Relaxed structures from a DFT study of these cases:
- tetrakis(dimethylamido)hafnium adsorbed on a full inhibitor layer of 1,3-dimethylimidazol-2-ylidene (bound by IMe + H* → C5H9N2*; 0.8 per nm²) on amorphous HfO2 with 6.7 OH per nm²
- the reaction O-H* + Hf(NMe2)4 → O-Hf(NMe2)3* + HNMe2 (Hf(NMe2)4 = tetrakis(dimethylamido)hafnium) at a full inhibitor layer of 1,3-dimethylimidazol-2-ylidene (bound by IMe + H* → C5H9N2*; 0.8 per nm²) on amorphous HfO2 with 6.7 OH per nm²
- the reaction Hf(NMe2)4 → HfC8H24N4(H)* (in which the surface's O-H bond parts, with what it took from the surface in brackets; Hf(NMe2)4 = tetrakis(dimethylamido)hafnium) at a full inhibitor layer of 1,3-dimethylimidazol-2-ylidene (bound by IMe + H* → C5H9N2*; 0.8 per nm²) on amorphous HfO2 with 6.7 OH per nm²

They can include metastable forms and reference structures, such as a clean host or a free molecule. Learned potentials proposed many of the starting structures, and made any amorphous part.

A slab (C5H22Hf28N2O63), relaxed in r2SCAN+rVV10 with the first 49 atoms held:
120
Lattice="11.0452 0 0 -0.3012 10.8186 0 0 0 27.5" pbc="T T F"
H 3.936 6.808 6
O 4.147 7.473 6.655
H 0.503 1.544 7.021
H 2.618 3.776 7.005
O 1.034 0.885 7.479
O 1.971 3.436 7.627
H 6.892 8.544 7.691
O 1.544 9.102 7.869
O 9.528 8.735 8.066
Hf 3.057 7.979 8.209
H 4.377 10.627 8.22
O 2.018 6.307 8.3
O 4.565 9.685 8.312
O 6.901 8.257 8.61
Hf -0.088 9.996 8.559
O 10.165 4.413 8.75
Hf 2.333 1.742 8.914
O 4.261 1.958 8.916
Hf 1.026 4.792 8.981
H 6.879 6.044 8.958
O 9.872 0.572 9.287
O 6.962 5.309 9.578
O 7.571 2.533 9.751
Hf 8.725 8.243 9.782
O 1.72 0.124 9.932
Hf 5.617 9.168 10.042
O 1.548 3.061 10.13
Hf 8.717 4.309 10.109
O 3.958 7.954 10.117
Hf 5.618 2.347 10.356
O 9.403 6.454 10.389
O 10.53 9.066 10.431
O 5.564 0.263 10.567
Hf 8.797 1.012 10.78
O 7.66 9.826 10.836
O 0.983 5.385 10.872
O 5.046 4.194 10.951
O 6.887 7.56 10.973
O 9.74 2.813 11.215
Hf 6.206 5.764 11.69
O 1.466 8.172 11.661
Hf 0.733 10.249 11.7
Hf -0.152 6.857 11.828
Hf 0.517 3.438 11.92
O 7.726 4.499 11.956
O 4.279 2.079 12.061
O 6.846 1.814 12.203
Hf 3.387 7.977 12.179
O 5.192 9.052 12.168
O 9.96 0.183 12.272
O 4.171 6.144 12.338
O 0.995 1.49 12.362
O 10.282 5.041 12.602
O 2.782 10.198 12.581
Hf 5.145 0.314 12.655
Hf 4.017 3.961 12.789
O 9.413 8.108 12.826
Hf 7.374 8.683 12.757
O 2.043 4.048 13.135
O 6.774 6.885 13.464
O 6.693 10.458 13.494
Hf 7.438 3.16 13.591
O 5.796 4.37 13.571
O 0.437 9.912 13.742
O 0.42 6.848 13.92
Hf 10.766 1.072 13.994
O -0.053 3.146 14.234
O 8.833 1.764 14.316
O 3.011 8.118 14.264
O 4.467 0.101 14.577
O 3.871 2.764 14.564
Hf 10.269 5.127 14.583
Hf 10.146 8.627 14.765
Hf 2.26 10.1 14.761
O 8.305 4.716 14.86
H 5.672 5.106 14.87
O 7.901 8.745 14.908
O 6.466 1.924 14.996
O 1.549 1.209 15.096
Hf 1.941 3.323 15.106
O 3.216 5.227 15.118
Hf 7.822 0.197 15.155
Hf 7.508 6.678 15.399
Hf 1.918 6.816 15.366
O 9.572 10.545 15.417
O 9.548 6.837 15.623
O 5.783 5.533 15.792
O 0.788 4.993 15.859
O 0.974 8.631 15.885
Hf 4.68 1.61 15.963
O 3.389 0.003 16.727
O 6.489 0.184 16.775
H 6.426 3.347 16.839
O 2.999 3.144 16.925
Hf 4.181 4.827 16.89
H 10.704 1.034 17.237
O 5.548 3.163 17.192
H 5.984 10.175 17.226
O 2.828 6.513 17.263
O 7.21 7.17 17.328
H 2.714 0.202 17.381
H 6.415 6.885 17.8
H 1.095 1.865 17.878
H 8.32 2.205 17.999
H -0.045 6.752 17.994
H 3.022 7.048 18.036
C 0.048 1.627 18.066
C 8.989 3.04 18.129
N 10.36 2.885 18.167
C 10.923 4.083 18.333
H 0.938 4.274 18.343
C 8.738 4.369 18.28
H 7.823 4.94 18.267
H 9.252 6.941 18.28
N 9.956 4.998 18.411
C 10.158 6.431 18.604
O 4.834 5.625 18.652
H 10.989 1.071 18.998
H 5.348 5.051 19.225
H 10.356 6.627 19.658

A slab (C13H46Hf29N6O63), relaxed in r2SCAN+rVV10 with the first 49 atoms held:
157
Lattice="11.0452 0 0 -0.3012 10.8186 0 0 0 32.5" pbc="T T F"
H 3.936 6.808 6
O 4.147 7.473 6.655
H 0.503 1.544 7.021
H 2.618 3.776 7.005
O 1.034 0.885 7.479
O 1.971 3.436 7.627
H 6.892 8.544 7.691
O 1.544 9.102 7.869
O 9.528 8.735 8.066
Hf 3.057 7.979 8.209
H 4.377 10.627 8.22
O 2.018 6.307 8.3
O 4.565 9.685 8.312
O 6.901 8.257 8.61
Hf -0.088 9.996 8.559
O 10.165 4.413 8.75
Hf 2.333 1.742 8.914
O 4.261 1.958 8.916
Hf 1.026 4.792 8.981
H 6.879 6.044 8.958
O 9.872 0.572 9.287
O 6.962 5.309 9.578
O 7.571 2.533 9.751
Hf 8.725 8.243 9.782
O 1.72 0.124 9.932
Hf 5.617 9.168 10.042
O 1.548 3.061 10.13
Hf 8.717 4.309 10.109
O 3.958 7.954 10.117
Hf 5.618 2.347 10.356
O 9.403 6.454 10.389
O 10.53 9.066 10.431
O 5.564 0.263 10.567
Hf 8.797 1.012 10.78
O 7.66 9.826 10.836
O 0.983 5.385 10.872
O 5.046 4.194 10.951
O 6.887 7.56 10.973
O 9.74 2.813 11.216
Hf 6.206 5.764 11.69
O 1.466 8.172 11.661
Hf 0.733 10.249 11.7
Hf -0.152 6.857 11.828
Hf 0.517 3.438 11.92
O 7.726 4.499 11.956
O 4.279 2.079 12.061
O 6.846 1.814 12.203
Hf 3.387 7.977 12.179
O 5.192 9.052 12.168
O 9.953 0.18 12.274
O 4.175 6.144 12.336
O 0.991 1.486 12.358
O 10.283 5.042 12.599
O 2.782 10.196 12.58
Hf 5.144 0.313 12.655
Hf 7.38 8.693 12.75
Hf 4.018 3.965 12.793
O 9.414 8.104 12.821
O 2.045 4.032 13.131
O 6.771 6.892 13.461
O 6.695 10.462 13.49
Hf 7.449 3.154 13.59
O 5.804 4.364 13.568
O 0.437 9.912 13.74
O 0.411 6.852 13.932
Hf 10.765 1.07 13.995
O -0.058 3.148 14.226
O 8.835 1.762 14.324
O 3.006 8.119 14.269
O 4.47 0.085 14.578
O 3.877 2.767 14.575
Hf 10.268 5.133 14.58
Hf 10.151 8.624 14.765
Hf 2.258 10.091 14.761
O 8.309 4.713 14.852
H 5.719 5.05 14.852
O 7.911 8.753 14.889
O 6.471 1.917 14.995
O 1.544 1.215 15.093
Hf 1.937 3.317 15.103
O 3.228 5.239 15.069
Hf 7.826 0.188 15.156
Hf 7.493 6.69 15.377
Hf 1.922 6.81 15.392
O 9.577 10.543 15.418
O 9.531 6.84 15.64
O 0.792 4.985 15.848
O 5.819 5.487 15.781
O 0.972 8.635 15.887
Hf 4.688 1.597 15.955
O 3.357 0.039 16.726
O 6.481 0.149 16.768
Hf 4.18 4.845 16.845
O 2.982 3.175 16.931
H 6.415 3.33 16.863
H 10.555 1.488 17.155
O 5.538 3.125 17.211
O 7.035 7.339 17.24
H 5.98 10.116 17.177
H 2.649 0.299 17.325
O 2.799 6.468 17.275
H 6.281 6.901 17.662
H 0.932 2.34 17.812
C 10.94 2.056 18.003
H 10.691 7.123 18.131
H 8.155 2.469 18.211
N 10.155 3.269 18.196
H 0.653 4.764 18.213
H 2.958 6.94 18.153
C 8.781 3.343 18.296
C 10.659 4.499 18.31
H 8.921 7.282 18.292
H 3.762 9.24 18.415
C 8.464 4.654 18.479
N 9.654 5.354 18.488
H 7.508 5.151 18.56
O 4.972 5.559 18.566
C 9.813 6.793 18.683
H 10.885 1.441 18.902
H 5.167 8.327 18.968
H 1.55 8.649 19.22
H 3.676 2.513 19.326
C 4.188 8.707 19.276
H 5.708 3.588 19.451
H 9.935 7 19.747
N 3.326 7.616 19.718
H 6.97 7.167 19.932
H 4.872 1.408 20.031
H 1.806 3.555 20.1
C 2.017 8.124 20.071
H 4.356 9.447 20.076
C 4.322 2.344 20.19
N 5.233 3.484 20.347
Hf 4.306 5.844 20.358
H 1.359 7.301 20.359
H 0.618 4.57 20.944
H 2.051 8.84 20.91
C 1.611 4.091 21.031
C 7.041 7.055 21.017
H 3.71 2.243 21.087
H 6.727 2.256 21.248
H 7.93 6.437 21.235
N 2.642 5.057 21.291
C 6.223 3.221 21.394
H 6.965 4.019 21.406
H 7.239 8.055 21.436
N 5.839 6.466 21.569
H 1.521 3.342 21.835
H 5.726 3.203 22.366
C 2.354 5.822 22.489
H 1.356 6.288 22.454
H 3.072 6.645 22.614
C 5.939 6.332 23.003
H 6.819 5.733 23.292
H 2.397 5.207 23.402
H 5.06 5.833 23.417
H 6.04 7.308 23.504

A slab (C13H46Hf29N6O63), relaxed in r2SCAN+rVV10 with the first 49 atoms held:
157
Lattice="11.0452 0 0 -0.3012 10.8186 0 0 0 32.5" pbc="T T F"
H 3.936 6.808 6
O 4.147 7.473 6.655
H 0.503 1.544 7.021
H 2.618 3.776 7.005
O 1.034 0.885 7.479
O 1.971 3.436 7.627
H 6.892 8.544 7.691
O 1.544 9.102 7.869
O 9.528 8.735 8.066
Hf 3.057 7.979 8.209
H 4.377 10.627 8.22
O 2.018 6.307 8.3
O 4.565 9.685 8.312
O 6.901 8.257 8.61
Hf -0.088 9.996 8.559
O 10.165 4.413 8.75
Hf 2.333 1.742 8.914
O 4.261 1.958 8.916
Hf 1.026 4.792 8.981
H 6.879 6.044 8.958
O 9.872 0.572 9.287
O 6.962 5.309 9.578
O 7.571 2.533 9.751
Hf 8.725 8.243 9.782
O 1.72 0.124 9.932
Hf 5.617 9.168 10.042
O 1.548 3.061 10.13
Hf 8.717 4.309 10.109
O 3.958 7.954 10.117
Hf 5.618 2.347 10.356
O 9.403 6.454 10.389
O 10.53 9.066 10.431
O 5.564 0.263 10.567
Hf 8.797 1.012 10.78
O 7.66 9.826 10.836
O 0.983 5.385 10.872
O 5.046 4.194 10.951
O 6.887 7.56 10.973
O 9.74 2.813 11.216
Hf 6.206 5.764 11.69
O 1.466 8.172 11.661
Hf 0.733 10.249 11.7
Hf -0.152 6.857 11.828
Hf 0.517 3.438 11.92
O 7.726 4.499 11.956
O 4.279 2.079 12.061
O 6.846 1.814 12.203
Hf 3.387 7.977 12.179
O 5.192 9.052 12.168
O 9.957 0.183 12.272
O 4.174 6.144 12.338
O 0.994 1.489 12.361
O 10.281 5.043 12.599
O 2.78 10.198 12.581
Hf 5.15 0.315 12.656
Hf 4.015 3.964 12.792
O 9.415 8.106 12.826
Hf 7.379 8.683 12.753
O 2.041 4.046 13.134
O 6.777 6.882 13.462
O 6.702 10.457 13.483
Hf 7.443 3.158 13.588
O 5.796 4.363 13.58
O 0.435 9.913 13.74
O 0.421 6.849 13.928
Hf 10.764 1.075 13.994
O -0.056 3.151 14.233
O 8.833 1.766 14.327
O 3.01 8.115 14.268
O 4.477 0.072 14.578
O 3.858 2.751 14.558
Hf 10.273 5.133 14.581
Hf 10.153 8.623 14.767
Hf 2.256 10.092 14.755
O 8.308 4.715 14.862
H 5.682 5.097 14.869
O 7.9 8.744 14.904
O 6.461 1.902 14.971
Hf 7.821 0.19 15.149
O 1.534 1.216 15.097
Hf 1.936 3.324 15.111
O 3.226 5.223 15.1
Hf 7.507 6.681 15.39
Hf 1.931 6.808 15.392
O 9.571 10.539 15.413
O 9.544 6.838 15.629
O 5.791 5.534 15.792
Hf 4.677 1.604 15.942
O 0.789 4.996 15.863
O 0.979 8.636 15.885
O 3.348 0.053 16.708
O 6.507 0.172 16.786
H 6.422 3.338 16.797
O 2.982 3.17 16.935
Hf 4.182 4.84 16.887
O 5.545 3.139 17.146
H 10.473 0.985 17.181
H 6.012 10.151 17.221
H 2.654 0.307 17.324
O 2.835 6.498 17.278
O 7.178 7.209 17.315
H 6.403 6.825 17.749
H 0.859 1.821 17.82
C 10.86 1.574 18.013
H 10.852 6.658 18.034
H 8.073 2.144 18.097
N 10.121 2.827 18.14
H 3.012 7.02 18.109
H 3.879 9.248 18.052
C 8.75 2.979 18.196
H 0.701 4.224 18.187
C 10.69 4.027 18.255
H 9.1 6.915 18.261
C 8.506 4.311 18.354
H 7.578 4.864 18.384
N 9.732 4.942 18.394
O 4.985 5.5 18.636
C 9.976 6.367 18.609
H 10.773 1.007 18.94
H 5.294 8.557 18.87
H 1.601 8.719 18.992
C 4.272 8.923 19.022
H 5.35 3.047 19.498
N 3.445 7.89 19.635
H 10.149 6.542 19.672
H 4.338 9.821 19.66
H 2.332 4.081 19.828
C 2.114 8.386 19.91
Hf 4.5 6.22 20.356
H 7.585 6.345 20.429
H 1.509 7.601 20.37
C 5.312 2.993 20.586
H 0.97 4.876 20.648
H 2.128 9.249 20.599
H 7.817 8.061 20.71
C 1.977 4.446 20.798
H 6.73 4.418 20.809
H 5.91 2.143 20.934
H 4.279 2.836 20.9
C 7.375 7.148 21.142
N 5.787 4.263 21.157
N 2.892 5.409 21.356
N 5.957 7.287 21.364
H 1.844 3.566 21.451
H 6.102 9.354 21.795
H 7.933 6.929 22.07
C 5.663 8.428 22.199
H 4.583 8.586 22.27
C 5.845 4.201 22.621
C 2.446 5.89 22.642
H 1.451 6.361 22.587
H 6.452 3.359 22.975
H 4.829 4.08 22.999
H 6.248 5.136 23.007
H 3.14 6.639 23.038
H 6.052 8.31 23.224
H 2.375 5.083 23.389
